Relaxed surfaces of PtZn3W4O16 (P-1)

Miller indices refer to the conventional cell with roughly a = 9.5 Å, b = 5.9 Å, c = 9.8 Å, alpha = 91.0°, beta = 91.7°, gamma = 86.5°. A slab's termination, or an adsorbate's site, needn't be the most stable one. Unless it was free, the lattice is the bulk crystal's, which may come from another functional.

A (010) slab with CO added as an adsorbate (1 C, 65 O, 4 Pt, 16 W and 12 Zn atoms), relaxed in r2SCAN+U with the first 32 atoms held:
98
Lattice="9.5674 0 0 -0.4017 9.7456 0 0 0 25.4143" pbc="T T F"
O 5.587 9.43 6.227
O 3.682 2.709 6.337
O 8.265 2.778 6.297
O 0.981 4.563 6.328
O 5.82 4.59 6.331
O 3.328 7.558 6.309
O 8.158 7.596 6.324
O 0.879 9.306 6.311
Pt 2.587 1.055 6.379
Zn 7.177 1.186 6.885
Zn 2.179 6.044 6.911
Zn 7.013 6.089 6.947
W 4.472 8.531 7.28
W 9.413 3.633 7.357
W 4.743 3.681 7.409
W -0.301 8.492 7.389
O 3.7 0.254 7.796
O 0.898 2.192 7.822
O 5.575 7.075 7.818
O 8.577 0.237 7.855
O 5.822 2.185 7.891
O 3.605 5.132 7.934
O 0.795 7.017 7.907
O 8.362 5.127 7.967
O 5.333 9.51 8.909
O 5.732 4.605 9.045
O 0.721 9.466 9.034
O 3.764 2.738 9.124
O 8.435 2.7 9.095
O 0.942 4.603 9.071
O 3.525 7.584 9.088
O 8.317 7.584 9.087
W 0.069 1.247 9.469
W 4.883 1.255 9.532
W 4.652 6.126 9.518
W -0.097 6.067 9.583
Zn 2.116 8.554 10.147
Zn 2.381 3.747 10.212
Zn 7.119 3.711 10.235
O 1.226 2.135 10.425
O 5.923 6.883 10.502
O 6.097 1.961 10.584
O 1.097 6.881 10.598
Pt 7.192 8.398 10.572
O 3.72 0.385 10.696
O 3.592 5.299 10.722
O 8.643 0.36 10.761
O 8.359 5.272 10.765
O 6.405 4.226 12.171
O 1.656 4.292 12.231
O 6.237 9.14 12.178
O 1.355 9.166 12.173
Pt 2.802 1.141 12.331
O 8.933 2.647 12.387
O 4.039 2.683 12.354
O 3.91 7.495 12.419
O 8.76 7.423 12.557
Zn 2.89 5.825 12.74
Zn 7.635 5.769 12.732
Zn 7.9 0.938 12.753
W 5.326 3.387 13.367
W 0.555 3.459 13.396
W 5.133 8.305 13.419
W 0.374 8.325 13.468
O 6.459 1.917 13.732
O 6.264 6.768 13.809
O 9.311 0.083 13.944
O 1.731 1.957 13.861
O 4.295 4.911 13.903
O 9.075 4.921 13.917
O 1.499 6.837 13.919
O 4.111 9.708 13.971
O 6.463 4.349 14.927
O 6.289 9.312 14.918
O 4.481 2.449 15.041
O 1.672 4.426 15.028
O 1.499 9.285 15.035
O 9.28 2.48 15.104
O 4.304 7.333 15.13
O 9.015 7.388 15.221
W 5.609 0.932 15.526
W 5.407 5.832 15.508
W 0.848 1.024 15.579
W 0.606 5.885 15.623
Zn 3.111 3.463 15.962
Zn 7.838 3.453 16.011
Zn 2.895 8.336 16.028
O 6.747 1.889 16.534
O 4.525 0.053 16.646
O 1.974 1.935 16.598
O 4.304 4.938 16.585
O 9.056 4.937 16.638
O 6.619 6.596 16.597
O 9.426 0.064 16.733
O 1.741 6.764 16.664
Pt 7.874 8.162 16.745
C 6.993 8.765 18.226
O 6.477 9.118 19.175

A (010) slab with H2O added as an adsorbate (2 H, 65 O, 4 Pt, 16 W and 12 Zn atoms), relaxed in r2SCAN+U with the first 32 atoms held:
99
Lattice="9.5674 0 0 -0.4017 9.7456 0 0 0 25.4143" pbc="T T F"
O 5.587 9.43 6.227
O 3.682 2.709 6.337
O 8.265 2.778 6.297
O 0.981 4.563 6.328
O 5.82 4.59 6.331
O 3.328 7.558 6.309
O 8.158 7.596 6.324
O 0.879 9.306 6.311
Pt 2.587 1.055 6.379
Zn 7.177 1.186 6.885
Zn 2.179 6.044 6.911
Zn 7.013 6.089 6.947
W 4.472 8.531 7.28
W 9.413 3.633 7.357
W 4.743 3.681 7.409
W -0.301 8.492 7.389
O 3.7 0.254 7.796
O 0.898 2.192 7.822
O 5.575 7.075 7.818
O 8.577 0.237 7.855
O 5.822 2.185 7.891
O 3.605 5.132 7.934
O 0.795 7.017 7.907
O 8.362 5.127 7.967
O 5.333 9.51 8.909
O 5.732 4.605 9.045
O 0.721 9.466 9.034
O 3.764 2.738 9.124
O 8.435 2.7 9.095
O 0.942 4.603 9.071
O 3.525 7.584 9.088
O 8.317 7.584 9.087
W 0.07 1.246 9.471
W 4.883 1.255 9.532
W 4.652 6.126 9.519
W -0.098 6.067 9.583
Zn 2.117 8.554 10.146
Zn 2.381 3.746 10.211
Zn 7.121 3.71 10.229
O 1.229 2.131 10.428
O 5.923 6.883 10.502
O 6.095 1.963 10.583
O 1.096 6.884 10.596
Pt 7.193 8.397 10.573
O 3.723 0.383 10.697
O 3.594 5.299 10.726
O 8.648 0.356 10.763
O 8.36 5.271 10.767
O 6.417 4.219 12.175
O 1.668 4.278 12.234
O 6.238 9.137 12.179
O 1.372 9.158 12.179
Pt 2.815 1.133 12.337
O 8.952 2.623 12.403
O 4.056 2.669 12.37
O 3.915 7.492 12.413
O 8.779 7.414 12.559
Zn 7.656 5.763 12.742
Zn 7.916 0.918 12.777
Zn 2.898 5.816 12.753
W 0.574 3.441 13.405
W 5.341 3.388 13.373
W 5.139 8.294 13.418
W 0.397 8.308 13.473
O 6.472 1.916 13.747
O 6.27 6.763 13.804
O 1.755 1.946 13.874
O 4.305 4.9 13.912
O 9.088 4.899 13.93
O 1.519 6.822 13.928
O 9.337 0.065 13.953
O 4.105 9.69 13.997
O 6.474 4.338 14.938
O 6.309 9.332 14.889
O 1.687 4.411 15.034
O 4.496 2.432 15.064
O 9.297 2.462 15.115
O 4.314 7.326 15.127
O 1.512 9.265 15.058
O 9.047 7.35 15.214
W 5.618 0.919 15.515
W 5.419 5.826 15.521
W 0.865 1.011 15.597
W 0.616 5.859 15.652
Zn 7.852 3.434 16.002
Zn 3.122 3.458 15.978
Zn 2.902 8.302 16.027
O 6.776 1.845 16.559
O 1.993 1.926 16.619
O 4.321 4.931 16.604
O 6.622 6.62 16.585
O 9.428 0.059 16.739
O 9.071 4.899 16.661
O 1.764 6.735 16.684
Pt 7.922 8.14 16.669
O 4.21 9.728 16.684
H 7.319 0.28 17.95
H 5.805 8.971 17.85
O 6.743 9.077 18.097

A (010) slab with H2O added as an adsorbate (2 H, 65 O, 4 Pt, 16 W and 12 Zn atoms), relaxed in r2SCAN+U with the first 32 atoms held:
99
Lattice="9.5674 0 0 -0.4017 9.7456 0 0 0 25.4143" pbc="T T F"
O 5.587 9.43 6.227
O 3.682 2.709 6.337
O 8.265 2.778 6.297
O 0.981 4.563 6.328
O 5.82 4.59 6.331
O 3.328 7.558 6.309
O 8.158 7.596 6.324
O 0.879 9.306 6.311
Pt 2.587 1.055 6.379
Zn 7.177 1.186 6.885
Zn 2.179 6.044 6.911
Zn 7.013 6.089 6.947
W 4.472 8.531 7.28
W 9.413 3.633 7.357
W 4.743 3.681 7.409
W -0.301 8.492 7.389
O 3.7 0.254 7.796
O 0.898 2.192 7.822
O 5.575 7.075 7.818
O 8.577 0.237 7.855
O 5.822 2.185 7.891
O 3.605 5.132 7.934
O 0.795 7.017 7.907
O 8.362 5.127 7.967
O 5.333 9.51 8.909
O 5.732 4.605 9.045
O 0.721 9.466 9.034
O 3.764 2.738 9.124
O 8.435 2.7 9.095
O 0.942 4.603 9.071
O 3.525 7.584 9.088
O 8.317 7.584 9.087
W 0.07 1.246 9.467
W 4.886 1.256 9.534
W 4.657 6.13 9.515
W -0.1 6.065 9.581
Zn 2.378 3.744 10.199
Zn 7.123 3.707 10.239
Zn 2.113 8.558 10.165
O 1.238 2.12 10.422
O 5.926 6.884 10.503
O 6.098 1.965 10.589
O 1.104 6.87 10.591
Pt 7.189 8.405 10.576
O 3.736 0.388 10.708
O 8.637 0.362 10.748
O 3.598 5.306 10.729
O 8.346 5.267 10.753
O 6.403 4.216 12.209
O 1.652 4.262 12.175
O 6.266 9.146 12.221
O 1.361 9.17 12.165
Pt 2.803 1.127 12.343
O 8.9 2.653 12.328
O 3.925 7.564 12.346
O 4.071 2.644 12.415
O 8.755 7.411 12.472
Zn 7.878 0.975 12.747
Zn 2.892 5.83 12.675
Zn 7.614 5.782 12.736
W 0.537 3.451 13.339
W 5.335 3.39 13.416
W 0.349 8.284 13.435
W 5.126 8.282 13.409
O 1.68 1.945 13.842
O 6.477 1.935 13.839
O 1.568 6.823 13.809
O 6.235 6.788 13.825
O 9.275 0.066 13.879
O 4.258 4.914 13.879
O 9.055 4.914 13.858
O 4.648 0.003 14.036
O 9.197 2.51 15.028
O 1.63 4.398 14.972
O 6.386 4.401 15.001
O 4.164 7.336 15.04
O 9.096 7.327 15.046
O 4.441 2.443 15.1
O 1.401 9.283 15.065
O 6.32 9.272 15.154
W 0.704 1.019 15.543
W 5.234 5.839 15.528
W 0.595 5.913 15.523
W 5.565 0.985 15.651
Zn 2.985 3.398 15.963
Zn 7.823 3.507 15.997
Zn 2.843 8.389 16.008
O 9.113 0.204 16.636
O 1.829 1.909 16.598
O 6.683 1.985 16.622
O 4.146 4.92 16.588
O 8.992 5.045 16.611
O 1.691 6.805 16.618
O 6.263 6.797 16.637
Pt 7.37 8.455 16.64
O 4.429 0.111 16.71
H 8.49 6.52 17.778
H -0.168 7.741 18.03
O 8.477 7.453 18.088

A (010) slab (64 O, 4 Pt, 16 W and 12 Zn atoms), relaxed in r2SCAN+U with the first 32 atoms held:
96
Lattice="9.5674 0 0 -0.4017 9.7456 0 0 0 25.4143" pbc="T T F"
O 5.587 9.43 6.227
O 3.682 2.709 6.337
O 8.265 2.778 6.297
O 0.981 4.563 6.328
O 5.82 4.59 6.331
O 3.328 7.558 6.309
O 8.158 7.596 6.324
O 0.879 9.306 6.311
Pt 2.587 1.055 6.379
Zn 7.177 1.186 6.885
Zn 2.179 6.044 6.911
Zn 7.013 6.089 6.947
W 4.472 8.531 7.28
W 9.413 3.633 7.357
W 4.743 3.681 7.409
W -0.301 8.492 7.389
O 3.7 0.254 7.796
O 0.898 2.192 7.822
O 5.575 7.075 7.818
O 8.577 0.237 7.855
O 5.822 2.185 7.891
O 3.605 5.132 7.934
O 0.795 7.017 7.907
O 8.362 5.127 7.967
O 5.333 9.51 8.909
O 5.732 4.605 9.045
O 0.721 9.466 9.034
O 3.764 2.738 9.124
O 8.435 2.7 9.095
O 0.942 4.603 9.071
O 3.525 7.584 9.088
O 8.317 7.584 9.087
W 0.07 1.246 9.468
W 4.884 1.255 9.534
W 4.655 6.129 9.516
W -0.099 6.066 9.58
Zn 2.377 3.743 10.204
Zn 7.124 3.705 10.233
Zn 2.113 8.558 10.168
O 1.239 2.116 10.425
O 5.925 6.883 10.505
O 6.096 1.964 10.589
O 1.101 6.873 10.594
Pt 7.189 8.405 10.574
O 3.735 0.387 10.708
O 8.635 0.362 10.747
O 3.597 5.306 10.729
O 8.344 5.271 10.751
O 6.392 4.227 12.19
O 1.645 4.264 12.167
O 6.254 9.147 12.21
O 1.354 9.173 12.171
Pt 2.801 1.13 12.344
O 8.889 2.661 12.325
O 3.893 7.57 12.329
O 4.065 2.651 12.413
O 8.75 7.418 12.494
Zn 2.865 5.828 12.686
Zn 7.613 5.79 12.715
Zn 7.877 0.976 12.751
W 0.521 3.467 13.339
W 5.334 3.405 13.403
W 0.352 8.288 13.45
W 5.104 8.278 13.384
O 1.674 1.95 13.832
O 6.464 1.95 13.832
O 9.047 4.931 13.847
O 1.555 6.835 13.823
O 6.225 6.795 13.793
O 9.27 0.069 13.884
O 4.256 4.928 13.874
O 4.656 0.023 14.01
O 9.196 2.517 15.012
O 1.627 4.407 14.952
O 6.384 4.402 14.985
O 4.167 7.349 15.028
O 4.415 2.459 15.101
O 9.091 7.342 15.096
O 1.412 9.296 15.064
O 6.291 9.28 15.122
W 0.723 1.041 15.53
W 5.246 5.851 15.511
W 5.518 1.004 15.639
W 0.575 5.901 15.562
Zn 2.976 3.444 15.972
Zn 7.811 3.489 16.008
Zn 2.812 8.347 16.035
Pt 7.4 8.48 16.54
O 9.109 0.228 16.606
O 1.832 1.937 16.594
O 6.662 1.976 16.61
O 4.169 4.943 16.589
O 9.008 4.972 16.591
O 1.724 6.757 16.621
O 6.306 6.825 16.582
O 4.404 0.104 16.692
